Relaxed structures from a DFT study of these cases:
- the Mo-C pair (Mo on Cu's site and interstitial C) in Cu (Fm-3m); 108-site supercell
- Mo on Cu's site in Cu (Fm-3m); 108-site supercell
- interstitial C in Cu (Fm-3m); 108-site supercell

They can include metastable forms, forms that only their symmetry keeps from distorting, and reference structures, such as a clean host or a free molecule. Many lattices were held, and may come from another functional. Learned potentials proposed many of the starting structures, and made any amorphous part.

A supercell with Mo in place of Cu and interstitial C (1 C, 107 Cu and 1 Mo atoms), relaxed in r2SCAN:
109
Lattice="0 0 10.7158 10.7158 0 0 0 10.7158 0" pbc="T T T"
Cu 1.786 0 1.783
Cu 5.197 0 1.817
C 7.144 0 1.782
Cu 9.091 0 1.817
Cu 0.035 1.818 1.794
Cu 3.537 1.818 1.794
Cu 7.144 1.947 1.817
Cu 1.786 3.589 1.794
Cu 5.326 3.607 1.794
Cu 8.961 3.607 1.794
Cu 0.017 5.358 1.794
Cu 3.555 5.358 1.794
Cu 7.144 5.358 1.783
Cu 1.786 7.127 1.794
Cu 5.326 7.109 1.794
Cu 8.961 7.109 1.794
Cu 7.144 8.769 1.817
Cu 0.035 8.898 1.794
Cu 3.537 8.898 1.794
Cu 0.03 0 3.599
Cu 3.541 0 3.599
Cu 1.786 1.799 3.589
Cu 5.33 1.814 3.604
Cu 8.958 1.814 3.604
Cu 0.01 3.582 3.584
Cu 3.562 3.582 3.584
Cu 7.144 3.602 3.599
Cu 1.786 5.358 3.581
Cu 5.344 5.358 3.589
Cu 8.943 5.358 3.589
Cu 0.01 7.134 3.584
Cu 3.562 7.134 3.584
Cu 7.144 7.113 3.599
Cu 1.786 8.916 3.589
Cu 5.33 8.902 3.604
Cu 8.958 8.902 3.604
Cu 7.144 0 3.693
Cu 1.786 0 5.358
Cu 5.34 0 5.385
Cu 8.947 0 5.385
Cu 0.01 1.796 5.368
Cu 3.562 1.796 5.368
Cu 7.144 1.804 5.385
Cu 1.786 3.581 5.359
Cu 5.348 3.582 5.368
Cu 8.94 3.582 5.368
Cu 0.009 5.358 5.359
Cu 3.563 5.358 5.359
Cu 7.144 5.358 5.358
Cu 1.786 7.135 5.359
Cu 5.348 7.134 5.368
Cu 8.94 7.134 5.368
Cu 0.01 8.92 5.368
Cu 3.562 8.92 5.368
Cu 7.144 8.912 5.385
Cu 0.032 0 7.122
Cu 3.54 0 7.122
Cu 1.786 1.799 7.133
Cu 5.342 1.802 7.143
Cu 8.946 1.802 7.143
Cu 0.011 3.583 7.135
Cu 3.561 3.583 7.135
Cu 7.144 3.604 7.122
Cu 1.786 5.358 7.134
Cu 5.345 5.358 7.133
Cu 8.943 5.358 7.133
Cu 0.011 7.133 7.135
Cu 3.561 7.133 7.135
Cu 7.144 7.112 7.122
Cu 1.786 8.917 7.133
Cu 5.342 8.913 7.143
Cu 8.946 8.913 7.143
Cu 7.144 0 7.169
Cu 1.786 0 8.916
Cu 5.274 0 8.879
Cu 9.013 0 8.879
Cu 0.031 1.808 8.907
Cu 3.541 1.808 8.907
Cu 7.144 1.87 8.879
Cu 1.786 3.587 8.918
Cu 5.336 3.603 8.907
Cu 8.952 3.603 8.907
Cu 0.015 5.358 8.918
Cu 3.557 5.358 8.918
Cu 7.144 5.358 8.916
Cu 1.786 7.129 8.918
Cu 5.336 7.113 8.907
Cu 8.952 7.113 8.907
Cu 7.144 8.846 8.879
Cu 0.031 8.908 8.907
Cu 3.541 8.908 8.907
Mo 7.144 0 10.616
Cu 0.022 0 10.698
Cu 3.55 0 10.698
Cu 1.786 1.797 10.708
Cu 5.298 1.846 10.677
Cu 8.99 1.846 10.677
Cu 0.024 3.596 10.711
Cu 3.548 3.596 10.711
Cu 7.144 3.594 10.698
Cu 1.786 5.358 10.712
Cu 5.346 5.358 10.708
Cu 8.941 5.358 10.708
Cu 0.024 7.119 10.711
Cu 3.548 7.119 10.711
Cu 7.144 7.122 10.698
Cu 1.786 8.918 10.708
Cu 5.298 8.87 10.677
Cu 8.99 8.87 10.677

A supercell with Mo in place of Cu and interstitial C (1 C, 107 Cu and 1 Mo atoms), relaxed in r2SCAN:
109
Lattice="0 0 10.7158 10.7158 0 0 0 10.7158 0" pbc="T T T"
Mo 7.171 0 0.025
Cu 10.685 0 0.032
Cu 1.765 1.805 0.024
Cu 5.35 1.843 0.023
Cu 8.961 1.832 0.015
Cu 0.008 3.595 0.008
Cu 3.559 3.606 0.019
Cu 7.153 3.585 0.005
Cu 1.776 5.358 0.013
Cu 5.367 5.358 0.011
Cu 8.934 5.358 0.006
Cu 0.008 7.121 0.008
Cu 3.559 7.11 0.019
Cu 7.153 7.13 0.005
Cu 1.765 8.911 0.024
Cu 5.35 8.873 0.023
Cu 8.961 8.884 0.015
Cu 3.588 0 0.106
Cu 1.772 0 1.811
Cu 5.349 0 1.841
Cu 8.964 0 1.839
Cu 0.004 1.801 1.805
Cu 3.562 1.81 1.817
Cu 7.151 1.829 1.828
Cu 1.781 3.585 1.799
Cu 5.355 3.594 1.804
Cu 8.938 3.591 1.802
Cu 3.566 5.358 1.799
Cu 7.15 5.358 1.794
Cu 10.714 5.358 1.798
Cu 1.781 7.131 1.799
Cu 5.355 7.122 1.804
Cu 8.938 7.125 1.802
Cu 0.004 8.914 1.805
Cu 3.562 8.906 1.817
Cu 7.151 8.887 1.828
Cu 0.01 0 3.592
Cu 3.562 0 3.59
Cu 7.154 0 3.572
Cu 1.775 1.802 3.577
Cu 5.36 1.808 3.583
Cu 8.94 1.804 3.582
Cu 0 3.583 3.577
Cu 3.566 3.585 3.575
Cu 7.15 3.594 3.586
Cu 1.778 5.358 3.575
Cu 5.359 5.358 3.579
Cu 8.935 5.358 3.577
Cu 0 7.133 3.577
Cu 3.566 7.131 3.575
Cu 7.15 7.122 3.586
Cu 1.775 8.914 3.577
Cu 5.36 8.908 3.583
Cu 8.94 8.912 3.582
Cu 1.774 0 5.34
Cu 5.38 0 5.332
Cu 8.932 0 5.343
Cu 3.567 1.811 5.332
Cu 7.155 1.794 5.348
Cu 10.713 1.798 5.349
Cu 5.36 3.586 5.349
Cu 3.568 5.358 5.346
Cu 5.36 7.13 5.349
Cu 3.567 8.905 5.332
Cu 7.155 8.922 5.348
Cu 10.713 8.918 5.349
Cu 1.781 3.584 5.351
Cu 8.935 3.584 5.351
Cu 7.151 5.358 5.353
Cu 10.714 5.358 5.351
Cu 1.781 7.132 5.351
Cu 8.935 7.132 5.351
Cu 3.576 0 7.014
Cu 7.174 0 7.123
Cu 10.701 0 7.105
Cu 1.763 1.811 7.119
Cu 5.374 1.818 7.107
Cu 8.94 1.807 7.12
Cu 3.568 3.598 7.12
Cu 7.152 3.591 7.125
Cu 10.713 3.586 7.132
Cu 1.776 5.358 7.128
Cu 5.366 5.358 7.125
Cu 8.934 5.358 7.132
Cu 3.568 7.117 7.12
Cu 7.152 7.125 7.125
Cu 10.713 7.129 7.132
Cu 1.763 8.905 7.119
Cu 5.374 8.898 7.107
Cu 8.94 8.909 7.12
Cu 1.628 0 8.933
C 3.514 0 8.908
Cu 5.429 0 8.887
Cu 8.979 0 8.902
Cu 7.167 1.827 8.9
Cu 10.696 1.822 8.923
Cu 3.559 1.911 8.926
Cu 1.763 3.603 8.926
Cu 5.368 3.606 8.917
Cu 8.935 3.592 8.921
Cu 3.565 5.358 8.924
Cu 7.153 5.358 8.926
Cu 10.707 5.358 8.925
Cu 1.763 7.113 8.926
Cu 5.368 7.109 8.917
Cu 8.935 7.124 8.921
Cu 3.559 8.805 8.926
Cu 7.167 8.889 8.9
Cu 10.696 8.894 8.923
